Relaxed structures from a DFT study of MoSi2 (I4/mmm); C11b structure, in shear on (110) along [1-11]

They can include metastable forms, forms that only their symmetry keeps from distorting, and reference structures, such as a clean host or a free molecule. Many lattices were held, and may come from another functional.

The crystal (MoSi2), relaxed in r2SCAN with its shear strain held at 1.4% and its other strains free:
{"group": "P-1", "cell": {"a": 3.188, "b": 3.217, "c": 4.496, "alpha": 69.45, "beta": 69.64, "gamma": 89.99}, "sites": [["Mo", "1a", 0, 0, 0], ["Si", "2i", 0.3356, 0.3356, 0.3294]]}

The crystal (MoSi2), relaxed in r2SCAN with its shear strain held at 3.5% and its other strains free:
{"group": "P-1", "cell": {"a": 3.169, "b": 3.24, "c": 4.464, "alpha": 69.71, "beta": 70.24, "gamma": 89.91}, "sites": [["Mo", "1a", 0, 0, 0], ["Si", "2i", 0.3363, 0.3363, 0.3293]]}

The crystal (MoSi2), relaxed in r2SCAN with its shear strain held at 7% and its other strains free:
{"group": "P-1", "cell": {"a": 3.14, "b": 3.282, "c": 4.413, "alpha": 70.08, "beta": 71.19, "gamma": 89.64}, "sites": [["Mo", "1a", 0, 0, 0], ["Si", "2i", 0.3374, 0.3374, 0.3292]]}

The crystal (MoSi2), relaxed in r2SCAN with its shear strain held at 10.5% and its other strains free:
{"group": "P-1", "cell": {"a": 3.117, "b": 3.327, "c": 4.364, "alpha": 70.34, "beta": 72.1, "gamma": 89.22}, "sites": [["Mo", "1a", 0, 0, 0], ["Si", "2i", 0.3381, 0.3382, 0.329]]}

The crystal (MoSi2), relaxed in r2SCAN with its shear strain held at 14% and its other strains free:
{"group": "P-1", "cell": {"a": 3.1, "b": 3.374, "c": 4.316, "alpha": 70.5, "beta": 72.96, "gamma": 88.61}, "sites": [["Mo", "1a", 0, 0, 0], ["Si", "2i", 0.3384, 0.3387, 0.329]]}

The crystal (MoSi2), relaxed in r2SCAN with its shear strain held at 17.5% and its other strains free:
{"group": "P-1", "cell": {"a": 3.085, "b": 3.425, "c": 4.274, "alpha": 70.58, "beta": 73.76, "gamma": 87.87}, "sites": [["Mo", "1a", 0, 0, 0], ["Si", "2i", 0.3382, 0.3387, 0.3293]]}

The crystal (MoSi2), relaxed in r2SCAN with its shear strain held at 21% and its other strains free:
{"group": "P-1", "cell": {"a": 3.073, "b": 3.477, "c": 4.235, "alpha": 70.63, "beta": 74.43, "gamma": 86.98}, "sites": [["Mo", "1a", 0, 0, 0], ["Si", "2i", 0.3377, 0.3382, 0.3296]]}

The crystal (MoSi2), relaxed in r2SCAN with its shear strain held at 28% and its other strains free:
{"group": "P-1", "cell": {"a": 3.051, "b": 3.593, "c": 4.174, "alpha": 70.56, "beta": 75.55, "gamma": 84.9}, "sites": [["Mo", "1a", 0, 0, 0], ["Si", "2i", 0.3344, 0.3367, 0.3303]]}

The crystal (MoSi2), relaxed in r2SCAN with its shear strain held at 31.5% and its other strains free:
{"group": "P-1", "cell": {"a": 3.036, "b": 3.657, "c": 4.153, "alpha": 70.45, "beta": 76.01, "gamma": 83.74}, "sites": [["Mo", "1a", 0, 0, 0], ["Si", "2i", 0.3313, 0.3353, 0.3307]]}

The crystal (MoSi2), relaxed in r2SCAN with its shear strain held at 24.5% and its other strains free:
{"group": "P-1", "cell": {"a": 3.061, "b": 3.533, "c": 4.202, "alpha": 70.64, "beta": 75.05, "gamma": 86.0}, "sites": [["Mo", "1a", 0, 0, 0], ["Si", "2i", 0.3364, 0.3377, 0.3299]]}

The crystal (MoSi2), relaxed in PBEsol with its shear strain held at 1.4% and its other strains free:
{"group": "P-1", "cell": {"a": 3.178, "b": 3.206, "c": 4.495, "alpha": 69.51, "beta": 69.71, "gamma": 89.99}, "sites": [["Mo", "1a", 0, 0, 0], ["Si", "2i", 0.3354, 0.3354, 0.3298]]}

The crystal (MoSi2), relaxed in PBEsol with its shear strain held at 3.5% and its other strains free:
{"group": "P-1", "cell": {"a": 3.159, "b": 3.23, "c": 4.463, "alpha": 69.78, "beta": 70.3, "gamma": 89.91}, "sites": [["Mo", "1a", 0, 0, 0], ["Si", "2i", 0.3359, 0.336, 0.3298]]}

The crystal (MoSi2), relaxed in PBEsol with its shear strain held at 7% and its other strains free:
{"group": "P-1", "cell": {"a": 3.13, "b": 3.271, "c": 4.412, "alpha": 70.14, "beta": 71.25, "gamma": 89.64}, "sites": [["Mo", "1a", 0, 0, 0], ["Si", "2i", 0.3369, 0.3369, 0.3296]]}

The crystal (MoSi2), relaxed in PBEsol with its shear strain held at 10.5% and its other strains free:
{"group": "P-1", "cell": {"a": 3.106, "b": 3.316, "c": 4.364, "alpha": 70.4, "beta": 72.19, "gamma": 89.21}, "sites": [["Mo", "1a", 0, 0, 0], ["Si", "2i", 0.3373, 0.3374, 0.3297]]}

The crystal (MoSi2), relaxed in PBEsol with its shear strain held at 14% and its other strains free:
{"group": "P-1", "cell": {"a": 3.088, "b": 3.362, "c": 4.318, "alpha": 70.57, "beta": 73.08, "gamma": 88.6}, "sites": [["Mo", "1a", 0, 0, 0], ["Si", "2i", 0.3372, 0.3375, 0.3299]]}

The crystal (MoSi2), relaxed in PBEsol with its shear strain held at 17.5% and its other strains free:
{"group": "P-1", "cell": {"a": 3.073, "b": 3.414, "c": 4.276, "alpha": 70.65, "beta": 73.84, "gamma": 87.84}, "sites": [["Mo", "1a", 0, 0, 0], ["Si", "2i", 0.337, 0.3374, 0.3302]]}

The crystal (MoSi2), relaxed in PBEsol with its shear strain held at 21% and its other strains free:
{"group": "P-1", "cell": {"a": 3.059, "b": 3.466, "c": 4.238, "alpha": 70.67, "beta": 74.6, "gamma": 86.98}, "sites": [["Mo", "1a", 0, 0, 0], ["Si", "2i", 0.3361, 0.3368, 0.3306]]}

The crystal (MoSi2), relaxed in PBEsol with its shear strain held at 28% and its other strains free:
{"group": "P-1", "cell": {"a": 3.034, "b": 3.582, "c": 4.176, "alpha": 70.67, "beta": 75.68, "gamma": 84.95}, "sites": [["Mo", "1a", 0, 0, 0], ["Si", "2i", 0.3325, 0.3351, 0.3314]]}

The crystal (MoSi2), relaxed in PBEsol with its shear strain held at 31.5% and its other strains free:
{"group": "P-1", "cell": {"a": 3.015, "b": 3.65, "c": 4.158, "alpha": 70.48, "beta": 76.19, "gamma": 83.87}, "sites": [["Mo", "1a", 0, 0, 0], ["Si", "2i", 0.3296, 0.3336, 0.3316]]}

The crystal (MoSi2), relaxed in PBEsol with its shear strain held at 24.5% and its other strains free:
{"group": "P-1", "cell": {"a": 3.046, "b": 3.523, "c": 4.205, "alpha": 70.71, "beta": 75.18, "gamma": 86.02}, "sites": [["Mo", "1a", 0, 0, 0], ["Si", "2i", 0.3346, 0.3362, 0.331]]}

The crystal (MoSi2), relaxed in RPBE with its shear strain held at 1.4% and its other strains free:
{"group": "P-1", "cell": {"a": 3.216, "b": 3.244, "c": 4.54, "alpha": 69.48, "beta": 69.67, "gamma": 89.98}, "sites": [["Mo", "1a", 0, 0, 0], ["Si", "2i", 0.3354, 0.3354, 0.3299]]}

The crystal (MoSi2), relaxed in RPBE with its shear strain held at 3.5% and its other strains free:
{"group": "P-1", "cell": {"a": 3.197, "b": 3.267, "c": 4.508, "alpha": 69.75, "beta": 70.27, "gamma": 89.91}, "sites": [["Mo", "1a", 0, 0, 0], ["Si", "2i", 0.3359, 0.336, 0.3298]]}

The crystal (MoSi2), relaxed in RPBE with its shear strain held at 7% and its other strains free:
{"group": "P-1", "cell": {"a": 3.168, "b": 3.31, "c": 4.457, "alpha": 70.12, "beta": 71.22, "gamma": 89.64}, "sites": [["Mo", "1a", 0, 0, 0], ["Si", "2i", 0.3369, 0.337, 0.3297]]}

The crystal (MoSi2), relaxed in RPBE with its shear strain held at 10.5% and its other strains free:
{"group": "P-1", "cell": {"a": 3.145, "b": 3.354, "c": 4.408, "alpha": 70.39, "beta": 72.15, "gamma": 89.2}, "sites": [["Mo", "1a", 0, 0, 0], ["Si", "2i", 0.3374, 0.3375, 0.3297]]}

The crystal (MoSi2), relaxed in RPBE with its shear strain held at 14% and its other strains free:
{"group": "P-1", "cell": {"a": 3.127, "b": 3.4, "c": 4.362, "alpha": 70.57, "beta": 73.03, "gamma": 88.58}, "sites": [["Mo", "1a", 0, 0, 0], ["Si", "2i", 0.3373, 0.3376, 0.33]]}

The crystal (MoSi2), relaxed in RPBE with its shear strain held at 17.5% and its other strains free:
{"group": "P-1", "cell": {"a": 3.112, "b": 3.452, "c": 4.321, "alpha": 70.67, "beta": 73.78, "gamma": 87.81}, "sites": [["Mo", "1a", 0, 0, 0], ["Si", "2i", 0.3371, 0.3375, 0.3302]]}

The crystal (MoSi2), relaxed in RPBE with its shear strain held at 21% and its other strains free:
{"group": "P-1", "cell": {"a": 3.1, "b": 3.505, "c": 4.283, "alpha": 70.71, "beta": 74.51, "gamma": 86.93}, "sites": [["Mo", "1a", 0, 0, 0], ["Si", "2i", 0.3361, 0.337, 0.3307]]}

The crystal (MoSi2), relaxed in RPBE with its shear strain held at 28% and its other strains free:
{"group": "P-1", "cell": {"a": 3.079, "b": 3.622, "c": 4.222, "alpha": 70.73, "beta": 75.57, "gamma": 84.83}, "sites": [["Mo", "1a", 0, 0, 0], ["Si", "2i", 0.3323, 0.3354, 0.3315]]}

The crystal (MoSi2), relaxed in RPBE with its shear strain held at 31.5% and its other strains free:
{"group": "P-1", "cell": {"a": 3.063, "b": 3.687, "c": 4.202, "alpha": 70.61, "beta": 76.02, "gamma": 83.66}, "sites": [["Mo", "1a", 0, 0, 0], ["Si", "2i", 0.3288, 0.3331, 0.3319]]}

The crystal (MoSi2), relaxed in RPBE with its shear strain held at 24.5% and its other strains free:
{"group": "P-1", "cell": {"a": 3.087, "b": 3.562, "c": 4.251, "alpha": 70.77, "beta": 75.07, "gamma": 85.94}, "sites": [["Mo", "1a", 0, 0, 0], ["Si", "2i", 0.3345, 0.3363, 0.331]]}
